Relaxed structures: Si0.65625Ge0.34375/Si0.40625Ge0.59375 on Si0.5Ge0.5(001)

Each layer is strained to the substrate's lattice, and an alloy is one quasirandom cell.

A superlattice of the two layers (48 Ge and 48 Si atoms), relaxed in r2SCAN:
96
Lattice="7.8362 0 0 0 7.8362 0 0 0 33.0981" pbc="T T T"
Si 0.025 0.01 0.7
Ge 3.939 3.945 0.665
Ge 7.814 3.911 0.693
Si 3.893 7.815 0.675
Si 1.972 0.021 2.044
Ge 5.866 7.828 2.03
Ge 1.969 3.898 2.091
Si 5.867 3.927 2.071
Si 1.996 1.924 3.435
Ge 5.84 1.976 3.441
Ge 1.965 5.916 3.466
Ge 5.871 5.861 3.473
Ge 0.031 1.93 4.8
Si 3.888 1.955 4.835
Si 0.002 5.905 4.831
Si 3.916 5.881 4.862
Si 3.914 0.007 6.181
Ge 0.013 3.94 6.191
Si 3.906 3.911 6.183
Si 0.004 7.816 6.189
Si 5.878 0.021 7.498
Si 5.855 3.898 7.529
Si 1.958 7.83 7.526
Si 1.983 3.924 7.558
Si 5.9 1.945 8.855
Si 1.938 1.953 8.857
Si 1.965 5.883 8.884
Ge 5.871 5.892 8.883
Si 0.001 1.935 10.208
Ge 3.918 1.93 10.213
Si 0.029 5.9 10.236
Si 3.889 5.905 10.241
Si 0.034 0.006 11.577
Ge 3.938 3.942 11.605
Ge 7.818 3.911 11.585
Si 3.885 7.815 11.597
Ge 5.876 7.826 12.921
Si 1.962 0.02 12.957
Ge 1.957 3.896 13.013
Si 5.881 3.926 12.986
Ge 5.85 1.965 14.344
Si 1.986 1.918 14.35
Ge 1.957 5.917 14.381
Ge 5.88 5.869 14.377
Ge 0.027 1.918 15.723
Si 3.892 1.945 15.732
Si 3.92 5.886 15.761
Si 7.834 5.912 15.753
Si 3.903 0.005 17.091
Ge 0.004 3.938 17.093
Si 3.912 3.909 17.06
Si 0.015 7.813 17.125
Si 1.968 7.828 18.443
Ge 5.868 0.02 18.481
Ge 1.994 3.923 18.478
Ge 5.84 3.894 18.484
Ge 1.962 1.919 19.854
Si 5.873 1.956 19.876
Ge 1.995 5.915 19.875
Ge 5.843 5.876 19.909
Ge 3.942 1.945 21.266
Ge 7.811 1.949 21.269
Ge 0.014 5.884 21.29
Si 3.905 5.888 21.295
Ge 7.831 0.003 22.735
Ge 0.028 3.912 22.706
Ge 3.89 3.937 22.667
Ge 3.922 7.813 22.699
Si 1.975 0.025 24.087
Si 1.972 3.892 24.089
Ge 5.865 3.948 24.097
Si 5.86 7.809 24.094
Si 1.995 1.957 25.438
Ge 1.989 5.879 25.441
Ge 5.843 1.926 25.467
Si 5.846 5.911 25.471
Ge 0.036 1.928 26.824
Si 3.886 1.955 26.845
Si 3.937 5.885 26.849
Ge 7.813 5.911 26.829
Si 0.029 0.001 28.233
Si 3.889 0.004 28.185
Si 3.924 3.917 28.168
Ge 7.827 3.92 28.218
Ge 5.865 0.029 29.562
Ge 1.998 3.931 29.577
Ge 5.835 3.892 29.617
Si 1.972 7.829 29.559
Ge 1.969 1.93 30.956
Si 5.866 1.939 30.988
Ge 1.994 5.912 30.988
Ge 5.844 5.901 31.008
Ge 3.938 1.924 32.385
Ge 7.815 1.928 32.368
Ge 0.009 5.91 32.401
Si 3.911 5.915 32.404
